Relaxed structures from a DFT study of interstitial Se inside the layer in free-standing monolayer 2H-WSe2

They can include metastable forms and reference structures, such as a clean host or a free molecule. Learned potentials proposed many of the starting structures, and made any amorphous part.

A slab (Se73W36, charge -1, net moment 1 μB), relaxed in rev-vdW-DF2:
109
Lattice="19.8263 0 0 -9.9132 17.1701 0 0 0 19" pbc="T T F"
Se -7.819 15.961 7.373
Se -1.669 4.98 7.735
Se 4.766 16.125 7.735
Se 6.613 1.914 7.815
Se 9.918 1.91 7.819
Se 13.232 1.897 7.822
Se -0.002 2.158 7.778
Se 4.952 4.762 7.825
Se 8.264 4.769 7.821
Se 11.574 4.764 7.825
Se 14.886 4.762 7.822
Se 1.664 4.874 7.788
Se 6.617 7.626 7.817
Se 9.915 7.628 7.821
Se 13.218 7.626 7.819
Se -3.317 7.686 7.811
Se 0.013 7.7 7.813
Se 3.315 7.654 7.814
Se -4.934 10.48 7.804
Se -1.644 10.504 7.81
Se 1.643 10.498 7.805
Se 4.942 10.472 7.814
Se 8.265 10.5 7.825
Se 11.562 10.486 7.815
Se -6.522 13.272 7.826
Se -3.257 13.327 7.8
Se -0.006 13.342 7.81
Se 3.251 13.309 7.813
Se 6.524 13.291 7.789
Se 8.044 16.092 7.778
Se -4.842 16.181 7.825
Se -1.629 16.203 7.804
Se 1.599 16.199 7.811
Se 3.271 1.863 7.868
Se 16.612 1.856 7.915
Se 9.935 13.405 7.867
W 6.682 0.006 9.5
W 18.649 0.68 9.5
W 4.965 2.849 9.5
W 8.266 2.861 9.5
W 11.575 2.851 9.5
W 14.887 2.852 9.5
W 1.664 3.03 9.5
W -1.614 3.238 9.5
W 6.611 5.722 9.5
W 9.917 5.721 9.5
W 13.231 5.72 9.5
W -3.308 5.801 9.5
W -0.002 5.815 9.5
W 3.304 5.762 9.5
W -4.96 8.601 9.5
W -1.653 8.62 9.5
W 1.665 8.619 9.5
W 4.964 8.58 9.5
W 8.263 8.584 9.5
W 11.568 8.58 9.5
W -3.287 11.44 9.5
W 0.001 11.446 9.5
W 3.281 11.418 9.5
W 6.575 11.427 9.5
W 9.928 11.445 9.5
W 13.249 11.38 9.5
W 8.121 14.213 9.5
W -8.099 14.329 9.5
W -4.871 14.259 9.5
W -1.638 14.297 9.5
W 1.621 14.291 9.5
W 4.876 14.264 9.5
Se -9.024 16.658 9.499
W 6.303 16.948 9.5
W -6.545 17.019 9.5
W 3.235 17.134 9.5
W -0.015 17.164 9.5
Se 3.271 1.863 11.132
Se 16.612 1.855 11.085
Se 9.935 13.405 11.132
Se 6.613 1.914 11.186
Se 9.918 1.91 11.181
Se 13.232 1.897 11.178
Se -0.002 2.158 11.222
Se 4.952 4.762 11.175
Se 8.264 4.769 11.179
Se 11.574 4.764 11.176
Se 14.886 4.762 11.178
Se 1.664 4.874 11.212
Se 6.617 7.626 11.183
Se 9.915 7.628 11.179
Se 13.218 7.626 11.181
Se -3.317 7.686 11.189
Se 0.013 7.7 11.187
Se 3.315 7.654 11.186
Se -4.934 10.48 11.197
Se -1.644 10.504 11.191
Se 1.643 10.498 11.196
Se 4.942 10.472 11.186
Se 8.265 10.5 11.175
Se 11.562 10.486 11.186
Se -6.522 13.272 11.175
Se -3.258 13.327 11.201
Se -0.006 13.342 11.191
Se 3.251 13.309 11.187
Se 6.524 13.291 11.212
Se 8.045 16.093 11.221
Se -4.842 16.181 11.175
Se -1.63 16.203 11.196
Se 1.599 16.199 11.189
Se -1.669 4.98 11.265
Se 4.766 16.125 11.265
Se -7.819 15.961 11.627

A slab (Se163W81, charge -1, net moment 1 μB), relaxed in r2SCAN+rVV10:
244
Lattice="29.6926 0 0 -14.8463 25.7145 0 0 0 19" pbc="T T F"
Se -12.725 24.49 7.41
Se 6.604 1.904 7.827
Se 9.908 1.906 7.828
Se 13.201 1.908 7.825
Se 16.492 1.908 7.826
Se 19.786 1.905 7.828
Se 23.098 1.894 7.837
Se -0.004 2.163 7.798
Se 4.938 4.76 7.838
Se 8.247 4.762 7.832
Se 11.549 4.764 7.826
Se 14.847 4.765 7.826
Se 18.145 4.764 7.827
Se 21.449 4.759 7.835
Se 24.755 4.764 7.837
Se 1.658 4.899 7.797
Se -1.67 4.986 7.761
Se 6.602 7.622 7.828
Se 9.899 7.619 7.827
Se 13.198 7.62 7.826
Se 16.496 7.619 7.826
Se 19.794 7.618 7.827
Se 23.09 7.627 7.828
Se -3.321 7.704 7.827
Se 0.009 7.723 7.828
Se 3.315 7.672 7.828
Se -4.959 10.511 7.822
Se -1.652 10.529 7.821
Se 1.658 10.526 7.82
Se 4.957 10.498 7.824
Se 8.252 10.476 7.826
Se 11.549 10.475 7.826
Se 14.846 10.475 7.826
Se 18.143 10.474 7.826
Se 21.44 10.478 7.826
Se -6.598 13.337 7.821
Se 3.301 13.349 7.821
Se 6.599 13.333 7.823
Se 9.9 13.33 7.826
Se 13.198 13.332 7.827
Se 16.495 13.331 7.826
Se 19.794 13.328 7.825
Se -3.298 13.352 7.82
Se 0.001 13.357 7.82
Se -8.231 16.17 7.821
Se -4.936 16.184 7.82
Se -1.645 16.194 7.819
Se 1.646 16.193 7.819
Se 4.936 16.181 7.821
Se 8.234 16.172 7.824
Se 11.546 16.186 7.828
Se 14.845 16.191 7.832
Se 18.149 16.181 7.828
Se -9.847 18.998 7.821
Se -6.561 19.02 7.822
Se -3.281 19.037 7.818
Se -0.001 19.042 7.819
Se 3.279 19.035 7.82
Se 6.559 19.016 7.821
Se 9.859 19.007 7.828
Se 16.499 19.043 7.827
Se 13.194 19.058 7.839
Se -11.428 21.804 7.84
Se 8.162 21.845 7.827
Se 11.433 21.829 7.798
Se -8.161 21.855 7.811
Se -4.906 21.886 7.822
Se -1.637 21.897 7.82
Se 1.634 21.895 7.82
Se 4.901 21.881 7.821
Se 12.97 24.637 7.798
Se -9.75 24.709 7.84
Se -6.53 24.743 7.821
Se 6.513 24.739 7.827
Se 9.692 24.668 7.761
Se -3.272 24.757 7.821
Se -0.003 24.76 7.821
Se 3.264 24.754 7.822
Se 3.255 1.855 7.896
Se 26.473 1.859 7.924
Se 14.867 21.968 7.896
W 13.207 0 9.49
W 16.48 -0.001 9.491
W 28.533 0.669 9.502
W 4.957 2.845 9.496
W 21.441 2.848 9.494
W 8.254 2.854 9.493
W 11.554 2.86 9.491
W 14.846 2.861 9.491
W 18.14 2.859 9.492
W 24.753 2.852 9.497
W 1.658 3.068 9.499
W -1.615 3.228 9.499
W 6.595 5.718 9.494
W 9.901 5.716 9.492
W 13.198 5.716 9.491
W 16.496 5.716 9.491
W 19.793 5.715 9.492
W 23.101 5.722 9.494
W -3.312 5.814 9.496
W -0.006 5.837 9.497
W 3.3 5.776 9.496
W -4.971 8.621 9.493
W -1.657 8.647 9.493
W 1.668 8.643 9.493
W 4.965 8.602 9.493
W 8.252 8.573 9.492
W 11.549 8.572 9.491
W 14.846 8.571 9.491
W 18.144 8.571 9.491
W 21.44 8.575 9.492
W -6.606 11.443 9.491
W 6.604 11.437 9.491
W 9.901 11.427 9.491
W 13.198 11.427 9.491
W 16.495 11.427 9.491
W 19.792 11.427 9.491
W -3.305 11.461 9.491
W 0.003 11.467 9.491
W 3.308 11.457 9.491
W -8.243 14.277 9.49
W -4.946 14.29 9.489
W -1.648 14.3 9.489
W 1.65 14.299 9.489
W 4.947 14.287 9.49
W 8.244 14.276 9.491
W 11.548 14.282 9.492
W 14.847 14.282 9.492
W 18.146 14.278 9.491
W -9.872 17.11 9.491
W -6.579 17.122 9.489
W -3.289 17.139 9.488
W 0 17.143 9.488
W 3.288 17.136 9.489
W 6.578 17.122 9.491
W 9.879 17.113 9.493
W 13.192 17.143 9.494
W 16.502 17.139 9.493
W -11.492 19.914 9.495
W 8.195 19.949 9.493
W -8.197 19.963 9.492
W -4.917 19.982 9.489
W -1.641 19.993 9.488
W 1.638 19.992 9.489
W 4.916 19.979 9.491
W 11.494 19.969 9.496
W 14.862 20 9.496
W 13.019 22.746 9.499
W -9.774 22.786 9.495
W -6.541 22.831 9.492
W 3.268 22.846 9.491
W 6.529 22.826 9.493
W 9.788 22.801 9.497
W -12.999 22.87 9.499
W -3.272 22.851 9.489
W -0.002 22.853 9.489
Se -13.939 25.191 9.503
W -11.458 25.537 9.499
W 11.242 25.499 9.499
W -8.147 25.71 9.495
W -4.908 25.708 9.491
W 4.895 25.709 9.493
W 8.154 25.676 9.496
Se 3.258 1.856 11.101
Se 26.472 1.86 11.074
Se 14.867 21.965 11.101
Se 6.607 1.904 11.162
Se 9.91 1.905 11.155
Se 13.201 1.907 11.156
Se 16.491 1.907 11.156
Se 19.784 1.904 11.158
Se 23.096 1.895 11.155
Se -0.004 2.167 11.203
Se 4.94 4.761 11.152
Se 8.249 4.763 11.154
Se 11.55 4.764 11.156
Se 14.847 4.765 11.156
Se 18.144 4.764 11.157
Se 21.447 4.76 11.152
Se 24.753 4.766 11.155
Se 1.659 4.902 11.198
Se -1.671 4.989 11.234
Se 6.603 7.624 11.157
Se 9.9 7.62 11.156
Se 13.198 7.62 11.156
Se 16.495 7.62 11.156
Se 19.793 7.619 11.157
Se 23.089 7.629 11.158
Se -3.322 7.707 11.162
Se 0.009 7.726 11.161
Se 3.316 7.675 11.16
Se -4.959 10.513 11.161
Se -1.652 10.532 11.162
Se 1.658 10.529 11.163
Se 4.957 10.5 11.159
Se 8.252 10.477 11.156
Se 11.549 10.475 11.156
Se 14.846 10.475 11.156
Se 18.143 10.475 11.156
Se 21.44 10.479 11.156
Se -6.597 13.338 11.158
Se 6.598 13.334 11.158
Se 9.899 13.329 11.156
Se 13.198 13.331 11.156
Se 16.495 13.33 11.156
Se 19.795 13.328 11.156
Se -3.298 13.354 11.159
Se 0.001 13.359 11.159
Se 3.3 13.35 11.159
Se -8.229 16.169 11.16
Se -4.934 16.184 11.158
Se -1.645 16.195 11.157
Se 1.645 16.193 11.158
Se 4.935 16.181 11.159
Se 8.232 16.171 11.159
Se 11.545 16.184 11.158
Se 14.846 16.189 11.154
Se 18.151 16.18 11.155
Se -9.844 18.996 11.165
Se -6.558 19.019 11.158
Se -3.279 19.036 11.158
Se -0.001 19.041 11.157
Se 3.277 19.034 11.159
Se 6.556 19.014 11.163
Se 9.857 19.005 11.16
Se 16.501 19.041 11.163
Se 13.193 19.056 11.152
Se -11.424 21.801 11.152
Se 8.159 21.843 11.162
Se 11.43 21.827 11.197
Se -8.158 21.853 11.174
Se -4.904 21.885 11.158
Se -1.637 21.895 11.158
Se 1.632 21.894 11.159
Se 4.899 21.879 11.162
Se 12.966 24.635 11.203
Se -9.746 24.708 11.152
Se -6.527 24.741 11.164
Se 6.51 24.738 11.162
Se 9.689 24.667 11.234
Se -3.271 24.756 11.16
Se -0.003 24.758 11.158
Se 3.262 24.752 11.161
Se -12.72 24.487 11.59

A slab (Se73W36, charge -2, net moment 2 μB), relaxed in r2SCAN+rVV10:
109
Lattice="19.7951 0 0 -9.8975 17.143 0 0 0 19" pbc="T T F"
Se -7.803 15.934 7.385
Se 6.6 1.915 7.833
Se 9.905 1.907 7.839
Se 13.219 1.889 7.845
Se 0.017 2.155 7.807
Se 4.94 4.76 7.841
Se 8.25 4.762 7.842
Se 11.56 4.755 7.842
Se 14.871 4.751 7.845
Se 1.667 4.888 7.775
Se -1.659 4.965 7.758
Se 3.307 7.646 7.835
Se 6.604 7.616 7.837
Se 9.899 7.617 7.842
Se 13.199 7.611 7.839
Se -3.309 7.672 7.827
Se 0.012 7.686 7.838
Se -4.925 10.46 7.824
Se -1.641 10.487 7.828
Se 1.638 10.483 7.821
Se 4.93 10.456 7.835
Se 8.245 10.484 7.84
Se 11.539 10.47 7.833
Se -6.506 13.245 7.843
Se -3.249 13.305 7.818
Se -0.005 13.321 7.828
Se 3.247 13.29 7.837
Se 6.497 13.255 7.775
Se 4.768 16.098 7.758
Se 8.04 16.051 7.807
Se -4.826 16.154 7.843
Se -1.623 16.178 7.824
Se 1.599 16.172 7.827
Se 16.597 1.846 7.929
Se 3.263 1.853 7.903
Se 9.925 13.39 7.902
W 6.674 0.008 9.502
W 18.649 0.662 9.5
W 11.561 2.847 9.502
W 14.876 2.84 9.502
W 4.958 2.853 9.502
W 8.253 2.856 9.502
W 1.673 3.095 9.503
W -1.603 3.219 9.502
W 6.595 5.715 9.503
W 9.905 5.71 9.502
W 13.212 5.708 9.502
W -3.29 5.796 9.503
W 0.014 5.798 9.503
W 3.284 5.756 9.503
W -4.948 8.583 9.502
W -1.655 8.609 9.503
W 1.661 8.613 9.503
W 4.953 8.569 9.503
W 8.246 8.574 9.503
W 11.551 8.568 9.502
W -3.279 11.422 9.502
W 0.001 11.428 9.503
W 3.27 11.398 9.503
W 6.555 11.42 9.503
W 9.905 11.422 9.502
W 13.228 11.359 9.502
W 8.054 14.146 9.503
W -4.858 14.233 9.502
W 4.883 14.232 9.503
W -8.065 14.31 9.502
W -1.634 14.272 9.502
W 1.614 14.271 9.503
Se -8.992 16.62 9.497
W 6.308 16.922 9.502
W -6.528 16.972 9.502
W -0.009 17.137 9.502
W 3.234 17.094 9.502
Se 16.596 1.847 11.076
Se 3.264 1.853 11.103
Se 9.925 13.39 11.103
Se 6.6 1.915 11.172
Se 9.905 1.907 11.166
Se 13.218 1.889 11.16
Se 0.017 2.153 11.196
Se 4.94 4.76 11.165
Se 8.25 4.762 11.163
Se 11.56 4.755 11.162
Se 14.871 4.751 11.16
Se 1.667 4.888 11.231
Se -1.659 4.964 11.247
Se 3.307 7.646 11.171
Se 6.605 7.615 11.168
Se 9.899 7.617 11.163
Se 13.198 7.611 11.166
Se -3.309 7.672 11.178
Se 0.011 7.686 11.168
Se -4.925 10.46 11.181
Se -1.641 10.487 11.177
Se 1.638 10.483 11.185
Se 4.93 10.456 11.171
Se 8.245 10.484 11.165
Se 11.539 10.47 11.172
Se -6.506 13.246 11.162
Se -3.25 13.305 11.186
Se -0.005 13.321 11.177
Se 3.247 13.29 11.168
Se 6.497 13.256 11.23
Se 4.769 16.098 11.247
Se 8.042 16.052 11.196
Se -4.826 16.154 11.162
Se -1.623 16.178 11.18
Se 1.599 16.173 11.178
Se -7.808 15.937 11.615

A slab (Se73W36, charge -2, net moment 2 μB), relaxed in rev-vdW-DF2:
109
Lattice="19.8263 0 0 -9.9132 17.1701 0 0 0 19" pbc="T T F"
Se -7.827 15.966 7.356
Se -1.66 4.975 7.734
Se 4.775 16.121 7.734
Se 6.612 1.919 7.813
Se 9.922 1.909 7.821
Se 13.24 1.889 7.828
Se 0.019 2.157 7.791
Se 4.95 4.768 7.821
Se 8.263 4.769 7.824
Se 11.579 4.762 7.825
Se 14.897 4.759 7.828
Se 1.67 4.89 7.754
Se 6.615 7.627 7.818
Se 9.914 7.63 7.824
Se 13.221 7.623 7.821
Se -3.314 7.686 7.808
Se 0.014 7.696 7.821
Se 3.312 7.655 7.818
Se -4.934 10.479 7.805
Se -1.645 10.504 7.811
Se 1.641 10.499 7.802
Se 4.94 10.474 7.818
Se 8.259 10.5 7.821
Se 11.557 10.484 7.813
Se -6.526 13.271 7.827
Se -3.26 13.329 7.801
Se -0.006 13.343 7.811
Se 3.255 13.31 7.821
Se 6.513 13.279 7.754
Se 8.055 16.076 7.791
Se -4.843 16.186 7.827
Se -1.628 16.204 7.805
Se 1.6 16.197 7.808
Se 16.627 1.847 7.916
Se 3.274 1.862 7.878
Se 9.938 13.403 7.878
W 6.685 0.011 9.501
W 18.662 0.673 9.499
W 14.9 2.844 9.501
W 4.97 2.859 9.501
W 8.266 2.859 9.501
W 11.579 2.85 9.501
W 1.68 3.09 9.501
W -1.606 3.235 9.501
W 6.606 5.724 9.501
W 9.922 5.718 9.501
W 13.234 5.717 9.501
W -3.292 5.808 9.501
W 0.018 5.8 9.501
W 3.287 5.758 9.501
W -4.955 8.599 9.501
W -1.659 8.621 9.501
W 1.666 8.627 9.501
W 4.963 8.582 9.501
W 8.259 8.587 9.501
W 11.57 8.582 9.501
W -3.288 11.441 9.501
W 0.002 11.446 9.501
W 3.275 11.414 9.501
W 6.57 11.444 9.501
W 9.922 11.436 9.501
W 13.246 11.375 9.501
W 8.077 14.17 9.5
W -8.097 14.33 9.501
W -4.874 14.261 9.501
W -1.639 14.297 9.501
W 1.618 14.296 9.501
W 4.899 14.255 9.501
Se -9.017 16.653 9.499
W 6.309 16.943 9.5
W -6.545 17.016 9.501
W 3.237 17.117 9.501
W -0.011 17.162 9.501
Se 16.627 1.847 11.085
Se 3.274 1.863 11.123
Se 9.937 13.403 11.123
Se 6.612 1.919 11.189
Se 9.922 1.909 11.18
Se 13.24 1.889 11.173
Se 0.019 2.156 11.209
Se 4.95 4.768 11.181
Se 8.263 4.769 11.177
Se 11.579 4.762 11.177
Se 14.897 4.759 11.173
Se 1.67 4.889 11.248
Se 6.616 7.627 11.183
Se 9.915 7.63 11.177
Se 13.221 7.623 11.18
Se -3.314 7.686 11.194
Se 0.014 7.695 11.181
Se 3.312 7.654 11.184
Se -4.934 10.479 11.197
Se -1.645 10.504 11.191
Se 1.641 10.499 11.2
Se 4.94 10.474 11.185
Se 8.259 10.5 11.181
Se 11.557 10.484 11.189
Se -6.526 13.271 11.174
Se -3.26 13.329 11.2
Se -0.007 13.343 11.191
Se 3.255 13.311 11.181
Se 6.514 13.279 11.247
Se 8.056 16.077 11.209
Se -4.843 16.186 11.175
Se -1.629 16.204 11.196
Se 1.6 16.197 11.194
Se -1.66 4.974 11.268
Se 4.775 16.121 11.267
Se -7.829 15.967 11.644

A slab (Se163W81, charge -2, net moment 2 μB), relaxed in r2SCAN+rVV10:
244
Lattice="29.6926 0 0 -14.8463 25.7145 0 0 0 19" pbc="T T F"
Se -12.717 24.485 7.402
Se 6.601 1.906 7.828
Se 9.907 1.905 7.83
Se 13.202 1.907 7.827
Se 16.495 1.906 7.827
Se 19.792 1.901 7.829
Se 23.109 1.885 7.84
Se 0.012 2.168 7.811
Se 4.932 4.764 7.838
Se 8.243 4.762 7.833
Se 11.548 4.763 7.827
Se 14.849 4.763 7.827
Se 18.151 4.761 7.828
Se 21.458 4.754 7.836
Se 24.769 4.76 7.84
Se 1.662 4.915 7.77
Se -1.664 4.988 7.758
Se 6.599 7.624 7.828
Se 9.899 7.619 7.828
Se 13.199 7.619 7.827
Se 16.499 7.618 7.827
Se 19.799 7.615 7.828
Se 23.096 7.624 7.829
Se -3.316 7.708 7.823
Se 0.011 7.724 7.832
Se 3.314 7.68 7.828
Se -4.956 10.511 7.823
Se -1.651 10.534 7.82
Se 1.657 10.532 7.819
Se 4.956 10.502 7.823
Se 8.251 10.477 7.827
Se 11.549 10.475 7.826
Se 14.847 10.475 7.827
Se 18.146 10.473 7.827
Se 21.444 10.477 7.827
Se -6.596 13.337 7.823
Se 6.596 13.335 7.823
Se 9.898 13.33 7.827
Se 13.197 13.332 7.828
Se 16.495 13.332 7.827
Se 19.796 13.328 7.827
Se -3.298 13.354 7.822
Se 0 13.361 7.822
Se 3.299 13.352 7.821
Se -8.23 16.17 7.823
Se -4.936 16.185 7.823
Se -1.646 16.196 7.821
Se 1.643 16.195 7.821
Se 4.933 16.182 7.822
Se 8.229 16.171 7.823
Se 11.544 16.187 7.828
Se 14.844 16.194 7.833
Se 18.15 16.182 7.83
Se -9.846 18.998 7.823
Se -6.56 19.02 7.825
Se -3.281 19.037 7.821
Se -0.003 19.042 7.821
Se 3.275 19.034 7.822
Se 6.553 19.014 7.819
Se 9.852 19.005 7.828
Se 16.496 19.045 7.828
Se 13.186 19.061 7.838
Se -11.426 21.802 7.84
Se 8.162 21.843 7.832
Se 11.421 21.817 7.77
Se -8.161 21.855 7.814
Se -4.906 21.886 7.825
Se -1.638 21.896 7.823
Se 1.632 21.894 7.822
Se 4.898 21.877 7.82
Se 12.975 24.62 7.811
Se -9.749 24.709 7.84
Se -6.53 24.742 7.823
Se 6.513 24.732 7.823
Se 9.695 24.661 7.758
Se -3.272 24.757 7.823
Se -0.002 24.759 7.823
Se 3.265 24.751 7.823
Se 3.254 1.85 7.904
Se 26.49 1.849 7.922
Se 14.872 21.971 7.904
W 13.208 -0.001 9.492
W 16.481 -0.003 9.492
W 28.542 0.665 9.5
W 4.955 2.848 9.496
W 21.448 2.842 9.494
W 24.769 2.843 9.496
W 8.254 2.854 9.494
W 11.555 2.86 9.492
W 14.849 2.859 9.492
W 18.144 2.856 9.492
W 1.673 3.117 9.498
W -1.612 3.231 9.497
W 6.591 5.721 9.493
W 9.9 5.716 9.492
W 13.199 5.715 9.491
W 16.499 5.714 9.491
W 19.8 5.711 9.492
W 23.109 5.719 9.494
W -3.297 5.825 9.495
W 0.011 5.83 9.495
W 3.283 5.784 9.495
W -4.965 8.62 9.493
W 4.965 8.609 9.492
W 8.251 8.574 9.491
W 11.549 8.572 9.491
W 14.848 8.57 9.491
W 18.148 8.569 9.491
W 21.445 8.573 9.492
W -1.659 8.655 9.493
W 1.67 8.653 9.493
W -6.604 11.443 9.492
W 6.603 11.439 9.491
W 9.9 11.427 9.491
W 13.198 11.427 9.491
W 16.497 11.426 9.491
W 19.795 11.425 9.492
W -3.303 11.464 9.492
W 0.003 11.472 9.491
W 3.306 11.461 9.491
W -8.241 14.277 9.492
W -4.946 14.29 9.491
W -1.649 14.302 9.491
W 1.649 14.302 9.491
W 4.945 14.288 9.49
W 8.241 14.277 9.491
W 11.546 14.282 9.491
W 14.846 14.283 9.492
W 18.147 14.278 9.492
W -9.871 17.11 9.493
W -6.579 17.122 9.492
W -3.289 17.14 9.491
W -0.002 17.144 9.491
W 3.285 17.136 9.491
W 6.574 17.121 9.491
W 9.873 17.111 9.492
W 13.187 17.146 9.493
W 16.502 17.139 9.494
W -11.491 19.913 9.496
W 8.187 19.942 9.493
W -8.196 19.962 9.494
W -4.917 19.982 9.493
W -1.642 19.993 9.491
W 1.635 19.992 9.491
W 4.913 19.977 9.492
W 11.479 19.979 9.495
W 14.857 19.999 9.496
W 12.983 22.707 9.498
W -9.773 22.785 9.497
W -6.54 22.831 9.494
W 3.267 22.843 9.492
W 6.522 22.824 9.493
W 9.803 22.79 9.495
W -12.992 22.869 9.499
W -3.272 22.851 9.492
W -0.002 22.852 9.492
Se -13.938 25.188 9.502
W -11.456 25.532 9.499
W 11.243 25.495 9.497
W -8.145 25.71 9.496
W -4.907 25.708 9.493
W 4.898 25.704 9.493
W 8.154 25.658 9.495
Se 26.489 1.85 11.072
Se 3.256 1.852 11.092
Se 23.107 1.885 11.15
Se 24.767 4.761 11.15
Se 14.871 21.969 11.091
Se 6.603 1.907 11.162
Se 9.909 1.906 11.157
Se 13.202 1.907 11.157
Se 16.495 1.906 11.156
Se 19.79 1.901 11.157
Se 0.012 2.172 11.186
Se 4.933 4.767 11.152
Se 8.245 4.764 11.153
Se 11.549 4.764 11.156
Se 14.849 4.764 11.156
Se 18.15 4.761 11.156
Se 21.457 4.755 11.151
Se 1.663 4.918 11.221
Se -1.664 4.991 11.234
Se 6.6 7.625 11.157
Se 9.899 7.62 11.155
Se 13.199 7.619 11.155
Se 16.498 7.618 11.155
Se 19.798 7.616 11.156
Se 23.095 7.625 11.157
Se -3.316 7.71 11.164
Se 0.011 7.727 11.155
Se 3.314 7.682 11.159
Se -4.956 10.513 11.161
Se -1.651 10.536 11.164
Se 1.657 10.534 11.165
Se 4.956 10.504 11.16
Se 8.251 10.478 11.155
Se 11.549 10.475 11.156
Se 14.847 10.475 11.155
Se 18.145 10.473 11.156
Se 21.443 10.477 11.156
Se -6.596 13.337 11.16
Se 6.596 13.335 11.158
Se 9.897 13.33 11.155
Se 13.197 13.332 11.155
Se 16.495 13.331 11.156
Se 19.796 13.327 11.156
Se -3.298 13.355 11.161
Se 0.001 13.362 11.16
Se 3.299 13.353 11.16
Se -8.229 16.169 11.162
Se -4.935 16.185 11.161
Se -1.646 16.196 11.16
Se 1.643 16.195 11.16
Se 4.932 16.182 11.16
Se 8.228 16.17 11.16
Se 11.543 16.186 11.157
Se 14.843 16.192 11.153
Se 18.15 16.18 11.156
Se -9.845 18.996 11.167
Se -6.559 19.019 11.161
Se -3.28 19.037 11.162
Se -0.003 19.042 11.16
Se 3.275 19.033 11.16
Se 6.552 19.013 11.165
Se 9.851 19.003 11.159
Se 16.496 19.042 11.162
Se 13.185 19.059 11.152
Se -11.424 21.8 11.155
Se 8.16 21.842 11.156
Se 11.418 21.815 11.221
Se -8.158 21.853 11.176
Se -4.904 21.885 11.161
Se -1.637 21.896 11.161
Se 1.632 21.893 11.161
Se 4.897 21.876 11.164
Se 12.972 24.618 11.186
Se -9.745 24.708 11.155
Se -6.528 24.742 11.167
Se 6.511 24.731 11.164
Se 9.693 24.66 11.233
Se -3.271 24.756 11.162
Se -0.002 24.758 11.16
Se 3.264 24.751 11.161
Se -12.714 24.483 11.598
